Relaxed crystal structures

TmWO3(PO4) (R-3m), relaxed in r2SCAN+rVV10:
{"group": "R-3m", "cell": {"a": 5.966, "c": 29.259}, "sites": [["Tm", "6c", 0, 0, 0.0703], ["W", "6c", 0, 0, 0.2401], ["P", "6c", 0, 0, 0.3585], ["O", "6c", 0, 0, 0.3033], ["O", "18h", 0.1412, 0.8588, 0.6275], ["O", "18h", 0.1587, 0.8413, 0.7811]]}

TmWO3(PO4) (P21), relaxed in r2SCAN+rVV10:
{"group": "P2_1", "cell": {"a": 5.619, "b": 4.924, "c": 9.363, "beta": 92.37}, "sites": [["Tm", "2a", 0.2796, 0.06, 0.9419], ["P", "2a", 0.2644, 0.4579, 0.1736], ["O", "2a", 0.3314, 0.7322, 0.1085], ["O", "2a", 0.4686, 0.2628, 0.1348], ["O", "2a", 0.0508, 0.3362, 0.0836], ["O", "2a", 0.2206, 0.4757, 0.3277], ["W", "2a", 0.2503, 0.343, 0.5371], ["O", "2a", 0.2531, 0.1968, 0.7117], ["O", "2a", 0.5059, 0.5678, 0.5504], ["O", "2a", -0.0014, 0.568, 0.5527]]}

TmWO3(PO4) (P21), relaxed in r2SCAN+rVV10:
{"group": "P2_1", "cell": {"a": 12.267, "b": 5.821, "c": 7.063, "beta": 89.92}, "sites": [["Tm", "2a", 0.1448, 0.125, 0.7516], ["Tm", "2a", 0.1325, 0.8661, 0.2496], ["P", "2a", 0.138, 0.3659, 0.2492], ["P", "2a", 0.1367, 0.63, 0.7518], ["O", "2a", 0.1347, 0.2035, 0.0769], ["O", "2a", 0.1417, 0.2048, 0.4225], ["O", "2a", 0.1354, 0.7894, 0.5774], ["O", "2a", 0.1275, 0.7905, 0.9242], ["O", "2a", 0.0393, 0.5313, 0.2554], ["O", "2a", 0.0447, 0.4509, 0.7456], ["O", "2a", 0.2351, 0.5315, 0.2401], ["O", "2a", 0.2413, 0.4828, 0.7603], ["O", "2a", 0.3126, 0.9397, 0.2348], ["O", "2a", 0.3148, 0.9474, 0.7656], ["W", "2a", 0.3995, 0.7019, 0.2503], ["W", "2a", 0.3998, 0.7065, 0.7507], ["O", "2a", 0.523, 0.8506, 0.2651], ["O", "2a", 0.5254, 0.8495, 0.7347], ["O", "2a", 0.4029, 0.6037, -0.0007], ["O", "2a", 0.3798, 0.6183, 0.5017]]}

TmWO3(PO4) (P21), relaxed in r2SCAN+rVV10:
{"group": "P2_1", "cell": {"a": 24.14, "b": 5.81, "c": 7.032, "beta": 89.96}, "sites": [["Tm", "2a", 0.07, 0.1157, 0.7505], ["Tm", "2a", 0.071, 0.8661, 0.2498], ["P", "2a", 0.0715, 0.3659, 0.2497], ["P", "2a", 0.0694, 0.6186, 0.7506], ["O", "2a", 0.0708, 0.2028, 0.0767], ["O", "2a", 0.0723, 0.2035, 0.4231], ["O", "2a", 0.0705, 0.78, 0.577], ["O", "2a", 0.0686, 0.7806, 0.9237], ["O", "2a", 0.0213, 0.5295, 0.2525], ["O", "2a", 0.0199, 0.4519, 0.7475], ["O", "2a", 0.1208, 0.5343, 0.2453], ["O", "2a", 0.1191, 0.4526, 0.7549], ["Tm", "2a", 0.2139, 0.622, 0.2534], ["Tm", "2a", 0.2084, 0.3616, 0.7488], ["P", "2a", 0.2124, 0.8601, 0.7472], ["P", "2a", 0.2094, 0.1258, 0.2541], ["O", "2a", 0.2086, 0.6973, 0.5754], ["O", "2a", 0.2161, 0.7009, 0.9221], ["O", "2a", 0.2101, 0.2852, 0.0784], ["O", "2a", 0.2028, 0.287, 0.4259], ["O", "2a", 0.1618, 0.023, 0.7584], ["O", "2a", 0.1627, 0.9464, 0.2435], ["O", "2a", 0.2613, 0.0267, 0.728], ["O", "2a", 0.2629, 0.9808, 0.2703], ["O", "2a", 0.2994, 0.4361, 0.7147], ["O", "2a", 0.2993, 0.4444, 0.2847], ["W", "2a", 0.3439, 0.2028, 0.751], ["W", "2a", 0.3432, 0.2087, 0.2504], ["O", "2a", 0.4045, 0.3613, 0.7902], ["O", "2a", 0.4045, 0.3635, 0.2099], ["O", "2a", 0.3537, 0.1021, 0.4994], ["O", "2a", 0.3261, 0.1346, 0.0018], ["W", "2a", 0.4454, 0.7048, 0.2504], ["W", "2a", 0.4455, 0.7037, 0.7494], ["O", "2a", 0.3842, 0.8588, 0.7931], ["O", "2a", 0.3846, 0.8615, 0.2073], ["O", "2a", 0.4903, 0.9334, 0.7026], ["O", "2a", 0.4907, 0.9335, 0.2974], ["O", "2a", 0.4285, 0.6178, 0.5], ["O", "2a", 0.4677, 0.6428, 0]]}

TmWO3(PO4) (Pm), relaxed in r2SCAN+rVV10:
{"group": "Pm", "cell": {"a": 5.88, "b": 6.86, "c": 7.035, "beta": 99.47}, "sites": [["Tm", "1a", 0, 0, 0], ["Tm", "1b", 0.2782, 0.5, 0.0078], ["W", "1a", 0.345, 0, 0.5472], ["W", "1b", 0.3679, 0.5, 0.5467], ["P", "1a", 0.5046, 0, 0.0103], ["P", "1b", 0.7737, 0.5, 0.9945], ["O", "1a", 0.125, 0, 0.6841], ["O", "1a", 0.1823, 0, 0.3162], ["O", "1a", 0.6022, 0, 0.8161], ["O", "1a", 0.7117, 0, 0.168], ["O", "1b", 0.1395, 0.5, 0.6742], ["O", "1b", 0.2201, 0.5, 0.3098], ["O", "1b", 0.5763, 0.5, 0.8144], ["O", "1b", 0.6441, 0.5, 0.1625], ["O", "2c", 0.3418, 0.1766, 0.0129], ["O", "2c", 0.4825, 0.2448, 0.5327], ["O", "2c", 0.933, 0.3241, 0.9831]]}

TmWO3(PO4) (P-1), relaxed in r2SCAN+rVV10:
{"group": "P-1", "cell": {"a": 24.24, "b": 5.856, "c": 6.975, "alpha": 89.13, "beta": 87.53, "gamma": 94.33}, "sites": [["Tm", "2i", 0.0707, 0.8969, 0.4891], ["Tm", "2i", 0.07, 0.6472, 0.99], ["P", "2i", 0.0709, 0.1473, 0.9878], ["P", "2i", 0.0697, 0.3986, 0.4914], ["O", "2i", 0.0707, 0.9852, 0.8155], ["O", "2i", 0.0716, 0.9844, 0.1632], ["O", "2i", 0.0704, 0.5612, 0.3155], ["O", "2i", 0.069, 0.5594, 0.6641], ["O", "2i", 0.0206, 0.2938, 0.9969], ["O", "2i", 0.0203, 0.2169, 0.4972], ["O", "2i", 0.1199, 0.3315, 0.9764], ["O", "2i", 0.1194, 0.2495, 0.4876], ["Tm", "2i", 0.2119, 0.4477, 0.9708], ["Tm", "2i", 0.209, 0.1846, 0.4684], ["P", "2i", 0.2125, 0.685, 0.4641], ["P", "2i", 0.2083, 0.9511, 0.9752], ["O", "2i", 0.2084, 0.5212, 0.294], ["O", "2i", 0.2165, 0.5267, 0.641], ["O", "2i", 0.2088, 0.1104, 0.7968], ["O", "2i", 0.2009, 0.1086, 0.147], ["O", "2i", 0.1619, 0.8309, 0.4839], ["O", "2i", 0.1621, 0.7567, 0.9711], ["O", "2i", 0.2612, 0.8661, 0.435], ["O", "2i", 0.2624, 0.8278, 0.9855], ["O", "2i", 0.3002, 0.2827, 0.4179], ["O", "2i", 0.2964, 0.2985, 0.993], ["W", "2i", 0.3452, 0.0648, 0.4474], ["W", "2i", 0.3409, 0.0838, 0.9457], ["O", "2i", 0.4062, 0.2337, 0.4771], ["O", "2i", 0.399, 0.2748, 0.8761], ["O", "2i", 0.3548, 0.9751, 0.189], ["O", "2i", 0.3237, 0.9939, 0.7051], ["W", "2i", 0.4437, 0.576, 0.9244], ["W", "2i", 0.4411, 0.6215, 0.4197], ["O", "2i", 0.3781, 0.7361, 0.4937], ["O", "2i", 0.3978, 0.7877, 0.8899], ["O", "2i", 0.4794, 0.8638, 0.3498], ["O", "2i", 0.5054, 0.7177, 0.9964], ["O", "2i", 0.4189, 0.5084, 0.1845], ["O", "2i", 0.4745, 0.5486, 0.6605]]}

TmWO3(PO4) (P212121), relaxed in r2SCAN+rVV10:
{"group": "P2_12_12_1", "cell": {"a": 9.573, "b": 6.905, "c": 7.396}, "sites": [["Tm", "4a", 0.1269, 0.265, 0.2227], ["P", "4a", 0.8058, 0.2528, 0.1303], ["O", "4a", 0.8398, 0.0787, 0.2484], ["O", "4a", 0.8957, 0.4229, 0.1993], ["O", "4a", 0.8433, 0.2093, 0.9297], ["O", "4a", 0.647, 0.2946, 0.1084], ["O", "4a", 0.0715, 0.3211, 0.5038], ["O", "4a", 0.307, 0.1962, 0.3931], ["W", "4a", 0.4751, 0.2317, 0.3038], ["O", "4a", 0.509, -0.0011, 0.1775]]}

TmWO3(PO4) (P21/c), relaxed in r2SCAN+rVV10:
{"group": "P2_1/c", "cell": {"a": 8.717, "b": 7.362, "c": 15.689, "beta": 91.27}, "sites": [["Tm", "4e", 0.0987, 0.0107, 0.1121], ["Tm", "4e", 0.1764, 0.5133, 0.136], ["W", "4e", 0.4935, 0.2422, 0.1382], ["W", "4e", 0.4933, 0.7489, 0.6104], ["P", "4e", 0.1512, 0.7166, 0.9363], ["P", "4e", 0.1536, 0.2298, 0.3074], ["O", "4e", 0.0032, 0.6949, 0.8814], ["O", "4e", 0.0049, 0.2357, 0.3605], ["O", "4e", 0.1303, 0.5893, 0.4733], ["O", "4e", 0.1422, 0.0723, 0.2461], ["O", "4e", 0.1747, 0.0827, 0.7678], ["O", "4e", 0.1705, 0.5682, 1.0014], ["O", "4e", 0.2915, 0.2111, 0.1105], ["O", "4e", 0.2913, 0.6994, 0.6301], ["O", "4e", 0.2874, 0.7092, 0.8739], ["O", "4e", 0.2893, 0.1977, 0.3726], ["O", "4e", 0.4444, -0.0012, 0.6292], ["O", "4e", 0.4587, 0.0016, 0.8768], ["O", "4e", 0.4914, 0.7415, -0.001], ["O", "4e", 0.4922, 0.2443, 0.2498]]}
